Relaxed structures: P-4m2 InGaSb2(001) [zincblende (100)] on Fm-3m LiI(100)

8 cells of InGaSb2(001) on 9 of LiI(100), with [110] along [011]; the film is strained by +0.7% and +0.7% in the plane and −0.8% along its normal. The learned potential PET-MAD placed the film on the substrate, for up to three pairs of terminations. DFT then relaxed up to 6 Å on each side of the interface, with the rest of the substrate held and the rest of the film rigid, and the same atoms of each slab alone.

The interface (32 Ga, 63 I, 32 In, 63 Li and 64 Sb atoms), relaxed in r2SCAN+rVV10:
254
Lattice="12.6645 0 0 0 12.6645 0 0 0 57.6" pbc="T T F"
I 2.116 2.107 6.747
I 6.337 2.107 6.747
I 10.559 2.107 6.747
I 2.116 6.328 6.747
I 6.337 6.328 6.747
I 10.559 6.328 6.747
I 2.116 10.55 6.747
I 6.337 10.55 6.747
I 10.559 10.55 6.747
Li 0.005 0.001 7.013
Li 4.227 0.001 7.013
Li 8.448 0.001 7.013
Li 0.005 4.223 7.013
Li 4.227 4.223 7.013
Li 8.448 4.223 7.013
Li 0.005 8.444 7.013
Li 4.227 8.444 7.013
Li 8.448 8.444 7.013
Li 2.124 2.118 9.676
Li 6.346 2.118 9.676
Li 10.567 2.118 9.676
Li 2.124 6.339 9.676
Li 6.346 6.339 9.676
Li 10.567 6.339 9.676
Li 2.124 10.561 9.676
Li 6.346 10.561 9.676
Li 10.567 10.561 9.676
I 0.003 4.219 9.807
I 4.225 4.219 9.807
I 8.446 4.219 9.807
I 0.003 8.441 9.807
I 4.225 8.441 9.807
I 8.446 8.441 9.807
I 0.003 12.662 9.807
I 4.225 12.662 9.807
I 8.446 12.662 9.807
Li 0 0 12.726
Li 4.221 0 12.726
Li 8.443 0 12.726
I 2.111 2.111 12.726
I 6.332 2.111 12.726
I 10.554 2.111 12.726
Li 0 4.221 12.726
Li 4.221 4.221 12.726
Li 8.443 4.221 12.726
I 2.111 6.332 12.726
I 6.332 6.332 12.726
I 10.554 6.332 12.726
Li 0 8.443 12.726
Li 4.221 8.443 12.726
Li 8.443 8.443 12.726
I 2.111 10.554 12.726
I 6.332 10.554 12.726
I 10.554 10.554 12.726
I 0 0 15.711
I 4.221 0 15.711
I 8.443 0 15.711
Li 2.111 2.111 15.711
Li 6.332 2.111 15.711
Li 10.554 2.111 15.711
I 0 4.221 15.711
I 4.221 4.221 15.711
I 8.443 4.221 15.711
Li 2.111 6.332 15.711
Li 6.332 6.332 15.711
Li 10.554 6.332 15.711
I 0 8.443 15.711
I 4.221 8.443 15.711
I 8.443 8.443 15.711
Li 2.111 10.554 15.711
Li 6.332 10.554 15.711
Li 10.554 10.554 15.711
Li 0 0 18.696
Li 4.221 0 18.696
Li 8.443 0 18.696
I 2.111 2.111 18.696
I 6.332 2.111 18.696
I 10.554 2.111 18.696
Li 0 4.221 18.696
Li 4.221 4.221 18.696
Li 8.443 4.221 18.696
I 2.111 6.332 18.696
I 6.332 6.332 18.696
I 10.554 6.332 18.696
Li 0 8.443 18.696
Li 4.221 8.443 18.696
Li 8.443 8.443 18.696
I 2.111 10.554 18.696
I 6.332 10.554 18.696
I 10.554 10.554 18.696
I 8.435 0.033 21.603
I 12.655 4.236 21.641
I 8.442 8.429 21.636
I 0.005 12.636 21.597
I 4.226 12.661 21.641
Li 2.1 2.124 21.693
Li 10.579 2.115 21.704
I 4.241 4.244 21.701
I 8.416 4.228 21.658
Li 2.104 6.294 21.677
Li 10.54 6.339 21.75
Li 6.338 6.368 21.669
I 0.027 8.427 21.651
I 4.194 8.424 21.697
Li 6.356 10.535 21.703
Li 10.519 10.544 21.694
Li 6.304 2.115 21.77
Li 2.119 10.554 21.765
Li 8.455 0.04 24.415
Li 12.65 12.626 24.413
Li 4.209 0.002 24.492
I 2.072 2.075 24.545
Li 8.503 4.157 24.467
Li 12.609 8.502 24.453
I 10.581 2.087 24.615
Li 4.198 4.139 24.634
Li 12.595 4.21 24.599
Li 4.236 8.556 24.588
I 6.379 10.579 24.57
I 10.532 10.569 24.578
I 10.539 6.338 24.677
Li 8.498 8.47 24.669
I 6.332 2.116 24.797
I 2.068 6.242 24.811
I 6.347 6.422 24.775
I 2.098 10.554 24.781
Ga 1.069 6.438 28.126
Ga 7.138 6.402 28.104
Sb 11.926 4.658 28.21
Sb 8.945 8.181 28.192
Ga 0.981 0.073 28.328
Ga 7.215 0.152 28.303
Sb 9.037 1.877 28.299
Sb 5.407 4.578 28.332
Sb 2.788 8.275 28.332
Sb 5.437 11.036 28.337
Sb 11.84 10.997 28.296
Sb 2.756 1.85 28.361
In 10.437 6.428 29.966
In 10.431 0.099 30.087
In 0.939 3.267 30.088
In 7.25 3.261 30.099
In 4.098 6.427 30.109
In 0.948 9.595 30.097
In 7.255 9.596 30.055
In 4.098 0.099 30.18
Sb 8.865 4.869 31.747
Sb 11.996 7.995 31.749
Sb 5.693 1.691 31.823
Sb 12.013 1.684 31.786
Sb 2.51 4.846 31.797
Sb 5.692 8.018 31.785
Sb 2.503 11.168 31.822
Sb 8.843 11.172 31.774
Ga 0.932 0.098 33.249
Ga 7.265 0.098 33.249
Ga 4.098 3.264 33.249
Ga 10.431 3.264 33.249
Ga 0.932 6.43 33.249
Ga 7.265 6.43 33.249
Ga 4.098 9.597 33.249
Ga 10.431 9.597 33.249
Sb 2.515 1.681 34.724
Sb 8.848 1.681 34.724
Sb 5.681 4.847 34.724
Sb 12.014 4.847 34.724
Sb 2.515 8.013 34.724
Sb 8.848 8.013 34.724
Sb 5.681 11.18 34.724
Sb 12.014 11.18 34.724
In 4.098 0.098 36.419
In 10.431 0.098 36.419
In 0.932 3.264 36.419
In 7.265 3.264 36.419
In 4.098 6.43 36.419
In 10.431 6.43 36.419
In 0.932 9.597 36.419
In 7.265 9.597 36.419
Sb 5.681 1.681 38.114
Sb 12.014 1.681 38.114
Sb 2.515 4.847 38.114
Sb 8.848 4.847 38.114
Sb 5.681 8.013 38.114
Sb 12.014 8.013 38.114
Sb 2.515 11.18 38.114
Sb 8.848 11.18 38.114
Ga 0.932 0.098 39.589
Ga 7.265 0.098 39.589
Ga 4.098 3.264 39.589
Ga 10.431 3.264 39.589
Ga 0.932 6.43 39.589
Ga 7.265 6.43 39.589
Ga 4.098 9.597 39.589
Ga 10.431 9.597 39.589
Sb 2.515 1.681 41.065
Sb 8.848 1.681 41.065
Sb 5.681 4.847 41.065
Sb 12.014 4.847 41.065
Sb 2.515 8.013 41.065
Sb 8.848 8.013 41.065
Sb 5.681 11.18 41.065
Sb 12.014 11.18 41.065
In 4.098 0.098 42.759
In 10.431 0.098 42.759
In 0.932 3.264 42.759
In 7.265 3.264 42.759
In 4.098 6.43 42.759
In 10.431 6.43 42.759
In 0.932 9.597 42.759
In 7.265 9.597 42.759
Sb 5.681 1.681 44.454
Sb 12.014 1.681 44.454
Sb 2.515 4.847 44.454
Sb 8.848 4.847 44.454
Sb 5.681 8.013 44.454
Sb 12.014 8.013 44.454
Sb 2.515 11.18 44.454
Sb 8.848 11.18 44.454
Ga 0.932 0.098 45.929
Ga 7.265 0.098 45.929
Ga 4.098 3.264 45.929
Ga 10.431 3.264 45.929
Ga 0.932 6.43 45.929
Ga 7.265 6.43 45.929
Ga 4.098 9.597 45.929
Ga 10.431 9.597 45.929
Sb 2.514 1.688 47.384
Sb 8.846 1.688 47.384
Sb 5.679 4.849 47.383
Sb 12.011 4.849 47.383
Sb 2.514 8.02 47.384
Sb 8.846 8.02 47.384
Sb 5.679 11.181 47.383
Sb 12.011 11.181 47.383
In 4.097 0.1 49.099
In 10.429 0.1 49.099
In 0.928 3.264 49.104
In 7.26 3.264 49.104
In 4.097 6.432 49.099
In 10.429 6.432 49.099
In 0.928 9.596 49.104
In 7.26 9.596 49.104
Sb 5.867 1.49 50.873
Sb 12.199 1.49 50.873
Ga 4.095 3.264 50.882
Ga 10.427 3.264 50.882
Sb 2.325 5.037 50.867
Sb 8.658 5.037 50.867
Sb 5.867 7.822 50.873
Sb 12.199 7.822 50.873
Ga 4.095 9.596 50.882
Ga 10.427 9.596 50.882
Sb 2.325 11.369 50.867
Sb 8.658 11.369 50.867

The strained slab of P-4m2 InGaSb2(001) [zincblende (100)] alone (32 Ga, 32 In and 64 Sb atoms), relaxed in r2SCAN+rVV10:
128
Lattice="12.6645 0 0 0 12.6645 0 0 0 35.84" pbc="T T F"
Ga 0.932 0.1 6.631
Ga 7.264 0.099 6.631
Sb 2.706 1.874 6.618
Sb 9.037 1.873 6.617
Sb 5.491 4.658 6.616
Sb 11.823 4.658 6.616
Ga 0.933 6.432 6.631
Ga 7.266 6.431 6.631
Sb 2.706 8.206 6.617
Sb 9.038 8.206 6.617
Sb 5.49 10.989 6.616
Sb 11.823 10.99 6.616
In 4.096 0.096 8.413
In 10.428 0.096 8.413
In 0.929 3.263 8.414
In 7.261 3.263 8.414
In 4.096 6.429 8.413
In 10.428 6.428 8.413
In 0.929 9.595 8.414
In 7.261 9.595 8.414
Sb 5.678 1.678 10.12
Sb 12.011 1.678 10.12
Sb 2.513 4.845 10.12
Sb 8.845 4.844 10.12
Sb 5.679 8.011 10.12
Sb 12.011 8.011 10.12
Sb 2.513 11.177 10.12
Sb 8.845 11.177 10.12
Ga 0.927 0.092 11.585
Ga 7.259 0.092 11.585
Ga 4.093 3.258 11.585
Ga 10.425 3.258 11.585
Ga 0.927 6.425 11.585
Ga 7.259 6.425 11.585
Ga 4.093 9.591 11.585
Ga 10.425 9.591 11.585
Sb 2.51 1.675 13.061
Sb 8.842 1.675 13.061
Sb 5.676 4.841 13.061
Sb 12.008 4.841 13.061
Sb 2.51 8.008 13.061
Sb 8.842 8.008 13.061
Sb 5.676 11.174 13.061
Sb 12.008 11.174 13.061
In 4.093 0.092 14.755
In 10.425 0.092 14.755
In 0.927 3.258 14.755
In 7.259 3.258 14.755
In 4.093 6.425 14.755
In 10.425 6.425 14.755
In 0.927 9.591 14.755
In 7.259 9.591 14.755
Sb 5.676 1.675 16.45
Sb 12.008 1.675 16.45
Sb 2.51 4.841 16.45
Sb 8.842 4.841 16.45
Sb 5.676 8.008 16.45
Sb 12.008 8.008 16.45
Sb 2.51 11.174 16.45
Sb 8.842 11.174 16.45
Ga 0.927 0.092 17.925
Ga 7.259 0.092 17.925
Ga 4.093 3.258 17.925
Ga 10.425 3.258 17.925
Ga 0.927 6.425 17.925
Ga 7.259 6.425 17.925
Ga 4.093 9.591 17.925
Ga 10.425 9.591 17.925
Sb 2.51 1.675 19.401
Sb 8.842 1.675 19.401
Sb 5.676 4.841 19.401
Sb 12.008 4.841 19.401
Sb 2.51 8.008 19.401
Sb 8.842 8.008 19.401
Sb 5.676 11.174 19.401
Sb 12.008 11.174 19.401
In 4.093 0.092 21.096
In 10.425 0.092 21.096
In 0.927 3.258 21.096
In 7.259 3.258 21.096
In 4.093 6.425 21.096
In 10.425 6.425 21.096
In 0.927 9.591 21.096
In 7.259 9.591 21.096
Sb 5.676 1.675 22.79
Sb 12.008 1.675 22.79
Sb 2.51 4.841 22.79
Sb 8.842 4.841 22.79
Sb 5.676 8.008 22.79
Sb 12.008 8.008 22.79
Sb 2.51 11.174 22.79
Sb 8.842 11.174 22.79
Ga 0.927 0.092 24.266
Ga 7.259 0.092 24.266
Ga 4.093 3.258 24.266
Ga 10.425 3.258 24.266
Ga 0.927 6.425 24.266
Ga 7.259 6.425 24.266
Ga 4.093 9.591 24.266
Ga 10.425 9.591 24.266
Sb 2.509 1.682 25.72
Sb 8.841 1.682 25.72
Sb 5.673 4.843 25.719
Sb 12.006 4.843 25.719
Sb 2.509 8.014 25.72
Sb 8.841 8.014 25.72
Sb 5.673 11.175 25.719
Sb 12.006 11.175 25.719
In 4.091 0.094 27.436
In 10.424 0.094 27.436
In 0.922 3.258 27.44
In 7.255 3.258 27.44
In 4.091 6.426 27.436
In 10.424 6.426 27.436
In 0.922 9.591 27.44
In 7.255 9.591 27.44
Sb 5.862 1.484 29.209
Sb 12.194 1.484 29.209
Ga 4.089 3.258 29.218
Ga 10.422 3.258 29.218
Sb 2.32 5.031 29.204
Sb 8.652 5.031 29.204
Sb 5.862 7.816 29.209
Sb 12.194 7.816 29.209
Ga 4.089 9.59 29.218
Ga 10.422 9.59 29.218
Sb 2.32 11.363 29.204
Sb 8.652 11.363 29.204

The interface (32 Ga, 63 I, 32 In, 63 Li and 64 Sb atoms), relaxed in r2SCAN+rVV10:
254
Lattice="12.6645 0 0 0 12.6645 0 0 0 57.6" pbc="T T F"
I 2.116 2.107 6.876
I 6.337 2.107 6.876
I 10.559 2.107 6.876
I 2.116 6.328 6.876
I 6.337 6.328 6.876
I 10.559 6.328 6.876
I 2.116 10.55 6.876
I 6.337 10.55 6.876
I 10.559 10.55 6.876
Li 0.005 0.001 7.141
Li 4.227 0.001 7.141
Li 8.448 0.001 7.141
Li 0.005 4.223 7.141
Li 4.227 4.223 7.141
Li 8.448 4.223 7.141
Li 0.005 8.444 7.141
Li 4.227 8.444 7.141
Li 8.448 8.444 7.141
Li 2.124 2.118 9.804
Li 6.346 2.118 9.804
Li 10.567 2.118 9.804
Li 2.124 6.339 9.804
Li 6.346 6.339 9.804
Li 10.567 6.339 9.804
Li 2.124 10.561 9.804
Li 6.346 10.561 9.804
Li 10.567 10.561 9.804
I 0.003 4.219 9.936
I 4.225 4.219 9.936
I 8.446 4.219 9.936
I 0.003 8.441 9.936
I 4.225 8.441 9.936
I 8.446 8.441 9.936
I 0.003 12.662 9.936
I 4.225 12.662 9.936
I 8.446 12.662 9.936
Li 0 0 12.854
Li 4.221 0 12.854
Li 8.443 0 12.854
I 2.111 2.111 12.854
I 6.332 2.111 12.854
I 10.554 2.111 12.854
Li 0 4.221 12.854
Li 4.221 4.221 12.854
Li 8.443 4.221 12.854
I 2.111 6.332 12.854
I 6.332 6.332 12.854
I 10.554 6.332 12.854
Li 0 8.443 12.854
Li 4.221 8.443 12.854
Li 8.443 8.443 12.854
I 2.111 10.554 12.854
I 6.332 10.554 12.854
I 10.554 10.554 12.854
I 0 0 15.839
I 4.221 0 15.839
I 8.443 0 15.839
Li 2.111 2.111 15.839
Li 6.332 2.111 15.839
Li 10.554 2.111 15.839
I 0 4.221 15.839
I 4.221 4.221 15.839
I 8.443 4.221 15.839
Li 2.111 6.332 15.839
Li 6.332 6.332 15.839
Li 10.554 6.332 15.839
I 0 8.443 15.839
I 4.221 8.443 15.839
I 8.443 8.443 15.839
Li 2.111 10.554 15.839
Li 6.332 10.554 15.839
Li 10.554 10.554 15.839
Li 0 0 18.824
Li 4.221 0 18.824
Li 8.443 0 18.824
I 2.111 2.111 18.824
I 6.332 2.111 18.824
I 10.554 2.111 18.824
Li 0 4.221 18.824
Li 4.221 4.221 18.824
Li 8.443 4.221 18.824
I 2.111 6.332 18.824
I 6.332 6.332 18.824
I 10.554 6.332 18.824
Li 0 8.443 18.824
Li 4.221 8.443 18.824
Li 8.443 8.443 18.824
I 2.111 10.554 18.824
I 6.332 10.554 18.824
I 10.554 10.554 18.824
I 8.437 4.212 21.745
I 12.657 8.434 21.712
I 8.417 8.482 21.744
I 12.649 0.024 21.79
Li 2.122 2.062 21.823
Li 6.359 2.141 21.82
I 0.039 4.201 21.754
I 4.194 4.202 21.835
Li 10.508 6.293 21.797
I 4.24 8.428 21.793
Li 2.12 10.572 21.838
Li 6.284 10.563 21.825
I 8.422 12.642 21.826
I 4.241 0.015 21.871
Li 10.513 2.147 21.883
Li 6.368 6.284 21.878
Li 2.113 6.353 21.887
Li 10.575 10.558 21.875
Li 12.609 4.312 24.532
Li 8.511 8.41 24.522
Li 12.625 8.416 24.517
I 10.556 6.352 24.65
Li 4.174 4.332 24.711
Li 4.197 8.382 24.686
I 2.061 10.514 24.675
Li 8.545 12.624 24.682
Li 12.591 12.64 24.703
I 6.379 2.152 24.805
I 10.549 2.166 24.788
I 6.388 6.317 24.772
I 2.065 6.357 24.843
I 10.571 10.515 24.811
I 2.083 2.058 24.955
I 6.288 10.511 24.982
Li 4.21 12.633 25.084
Li 8.552 4.32 25.157
In 0.81 2.528 28.049
In 6.91 2.588 28.073
In 6.864 9.129 28.071
In 0.655 8.956 28.231
Sb 8.819 4.49 28.338
Sb 11.518 0.689 28.431
Sb 5.037 0.698 28.51
Sb 2.566 4.524 28.516
Sb 11.42 7.075 28.502
Sb 5.03 7.172 28.456
Sb 8.866 10.882 28.518
Sb 2.537 10.844 28.59
Ga 10.165 2.609 29.926
Ga 6.952 5.825 29.942
Ga 0.657 5.785 30.044
Ga 10.13 8.974 30.045
Ga 3.798 2.614 30.064
Ga 3.809 8.964 30.11
Ga 0.643 12.128 30.093
Ga 6.955 12.119 30.061
Sb 8.559 1.078 31.5
Sb 5.42 4.215 31.506
Sb 11.716 4.183 31.5
Sb 8.528 7.375 31.507
Sb 2.213 1.058 31.565
Sb 2.206 7.379 31.557
Sb 5.404 10.537 31.57
Sb 11.725 10.529 31.552
In 0.64 2.629 33.22
In 6.973 2.629 33.22
In 3.807 5.795 33.22
In 10.139 5.795 33.22
In 0.64 8.961 33.22
In 6.973 8.961 33.22
In 3.807 12.128 33.22
In 10.139 12.128 33.22
Sb 5.39 1.046 34.915
Sb 11.722 1.046 34.915
Sb 2.224 4.212 34.915
Sb 8.556 4.212 34.915
Sb 5.39 7.378 34.915
Sb 11.722 7.378 34.915
Sb 2.224 10.544 34.915
Sb 8.556 10.544 34.915
Ga 3.807 2.629 36.39
Ga 10.139 2.629 36.39
Ga 0.64 5.795 36.39
Ga 6.973 5.795 36.39
Ga 3.807 8.961 36.39
Ga 10.139 8.961 36.39
Ga 0.64 12.128 36.39
Ga 6.973 12.128 36.39
Sb 2.224 1.046 37.866
Sb 8.556 1.046 37.866
Sb 5.39 4.212 37.866
Sb 11.722 4.212 37.866
Sb 2.224 7.378 37.866
Sb 8.556 7.378 37.866
Sb 5.39 10.544 37.866
Sb 11.722 10.544 37.866
In 0.64 2.629 39.561
In 6.973 2.629 39.561
In 3.807 5.795 39.561
In 10.139 5.795 39.561
In 0.64 8.961 39.561
In 6.973 8.961 39.561
In 3.807 12.128 39.561
In 10.139 12.128 39.561
Sb 5.39 1.046 41.255
Sb 11.722 1.046 41.255
Sb 2.224 4.212 41.255
Sb 8.556 4.212 41.255
Sb 5.39 7.378 41.255
Sb 11.722 7.378 41.255
Sb 2.224 10.544 41.255
Sb 8.556 10.544 41.255
Ga 3.807 2.629 42.731
Ga 10.139 2.629 42.731
Ga 0.64 5.795 42.731
Ga 6.973 5.795 42.731
Ga 3.807 8.961 42.731
Ga 10.139 8.961 42.731
Ga 0.64 12.128 42.731
Ga 6.973 12.128 42.731
Sb 2.224 1.046 44.206
Sb 8.556 1.046 44.206
Sb 5.39 4.212 44.206
Sb 11.722 4.212 44.206
Sb 2.224 7.378 44.206
Sb 8.556 7.378 44.206
Sb 5.39 10.544 44.206
Sb 11.722 10.544 44.206
In 0.64 2.629 45.901
In 6.973 2.629 45.901
In 3.807 5.795 45.901
In 10.139 5.795 45.901
In 0.64 8.961 45.901
In 6.973 8.961 45.901
In 3.807 12.128 45.901
In 10.139 12.128 45.901
Sb 5.375 1.028 47.583
Sb 11.708 1.028 47.583
Sb 2.24 4.226 47.584
Sb 8.572 4.226 47.584
Sb 5.375 7.361 47.583
Sb 11.708 7.361 47.583
Sb 2.24 10.558 47.584
Sb 8.572 10.558 47.584
Ga 3.805 2.621 49.099
Ga 10.137 2.621 49.099
Ga 0.638 5.79 49.102
Ga 6.97 5.79 49.102
Ga 3.805 8.954 49.099
Ga 10.137 8.954 49.099
Ga 0.638 12.123 49.102
Ga 6.97 12.123 49.102
Sb 1.913 1.354 50.635
Sb 8.245 1.354 50.635
Sb 5.698 3.895 50.635
Sb 12.031 3.895 50.635
Sb 1.913 7.686 50.635
Sb 8.245 7.686 50.635
Sb 5.698 10.227 50.635
Sb 12.031 10.227 50.635
In 3.797 5.783 50.753
In 10.129 5.783 50.753
In 3.797 12.115 50.753
In 10.129 12.115 50.753

The strained slab of P-4m2 InGaSb2(001) [zincblende (100)] alone (32 Ga, 32 In and 64 Sb atoms), relaxed in r2SCAN+rVV10:
128
Lattice="12.6645 0 0 0 12.6645 0 0 0 35.84" pbc="T T F"
In 0.639 2.623 6.577
In 6.971 2.623 6.574
In 0.639 8.955 6.575
In 6.971 8.955 6.576
Sb 5.08 0.733 6.836
Sb 11.412 0.733 6.838
Sb 2.529 4.513 6.838
Sb 8.861 4.514 6.834
Sb 5.08 7.065 6.838
Sb 11.412 7.065 6.837
Sb 2.529 10.846 6.836
Sb 8.861 10.846 6.837
Ga 3.803 2.621 8.402
Ga 10.134 2.623 8.401
Ga 0.636 5.788 8.401
Ga 6.969 5.787 8.4
Ga 3.802 8.954 8.401
Ga 10.134 8.954 8.401
Ga 0.636 12.119 8.401
Ga 6.968 12.12 8.401
Sb 2.211 1.046 9.907
Sb 8.543 1.046 9.907
Sb 5.394 4.195 9.907
Sb 11.726 4.195 9.907
Sb 2.211 7.378 9.907
Sb 8.543 7.378 9.907
Sb 5.394 10.527 9.907
Sb 11.726 10.527 9.907
In 0.635 2.619 11.591
In 6.968 2.619 11.591
In 3.802 5.785 11.591
In 10.134 5.785 11.591
In 0.635 8.952 11.591
In 6.968 8.952 11.591
In 3.802 12.118 11.591
In 10.134 12.118 11.591
Sb 5.385 1.036 13.286
Sb 11.717 1.036 13.286
Sb 2.219 4.202 13.286
Sb 8.551 4.202 13.286
Sb 5.385 7.369 13.286
Sb 11.717 7.369 13.286
Sb 2.219 10.535 13.286
Sb 8.551 10.535 13.286
Ga 3.802 2.619 14.761
Ga 10.134 2.619 14.761
Ga 0.635 5.785 14.761
Ga 6.968 5.785 14.761
Ga 3.802 8.952 14.761
Ga 10.134 8.952 14.761
Ga 0.635 12.118 14.761
Ga 6.968 12.118 14.761
Sb 2.219 1.036 16.237
Sb 8.551 1.036 16.237
Sb 5.385 4.202 16.237
Sb 11.717 4.202 16.237
Sb 2.219 7.369 16.237
Sb 8.551 7.369 16.237
Sb 5.385 10.535 16.237
Sb 11.717 10.535 16.237
In 0.635 2.619 17.931
In 6.968 2.619 17.931
In 3.802 5.785 17.931
In 10.134 5.785 17.931
In 0.635 8.952 17.931
In 6.968 8.952 17.931
In 3.802 12.118 17.931
In 10.134 12.118 17.931
Sb 5.385 1.036 19.626
Sb 11.717 1.036 19.626
Sb 2.219 4.202 19.626
Sb 8.551 4.202 19.626
Sb 5.385 7.369 19.626
Sb 11.717 7.369 19.626
Sb 2.219 10.535 19.626
Sb 8.551 10.535 19.626
Ga 3.802 2.619 21.102
Ga 10.134 2.619 21.102
Ga 0.635 5.785 21.102
Ga 6.968 5.785 21.102
Ga 3.802 8.952 21.102
Ga 10.134 8.952 21.102
Ga 0.635 12.118 21.102
Ga 6.968 12.118 21.102
Sb 2.219 1.036 22.577
Sb 8.551 1.036 22.577
Sb 5.385 4.202 22.577
Sb 11.717 4.202 22.577
Sb 2.219 7.369 22.577
Sb 8.551 7.369 22.577
Sb 5.385 10.535 22.577
Sb 11.717 10.535 22.577
In 0.635 2.619 24.272
In 6.968 2.619 24.272
In 3.802 5.785 24.272
In 10.134 5.785 24.272
In 0.635 8.952 24.272
In 6.968 8.952 24.272
In 3.802 12.118 24.272
In 10.134 12.118 24.272
Sb 5.371 1.019 25.953
Sb 11.703 1.019 25.953
Sb 2.235 4.216 25.955
Sb 8.567 4.216 25.955
Sb 5.371 7.351 25.953
Sb 11.703 7.351 25.953
Sb 2.235 10.549 25.955
Sb 8.567 10.549 25.955
Ga 3.8 2.612 27.469
Ga 10.132 2.612 27.469
Ga 0.633 5.78 27.473
Ga 6.965 5.78 27.473
Ga 3.8 8.944 27.469
Ga 10.132 8.944 27.469
Ga 0.633 12.113 27.473
Ga 6.965 12.113 27.473
Sb 1.908 1.344 29.006
Sb 8.24 1.344 29.006
Sb 5.694 3.885 29.006
Sb 12.026 3.885 29.006
Sb 1.908 7.676 29.006
Sb 8.24 7.676 29.006
Sb 5.694 10.217 29.006
Sb 12.026 10.217 29.006
In 3.792 5.773 29.123
In 10.124 5.773 29.123
In 3.792 12.105 29.123
In 10.124 12.105 29.123
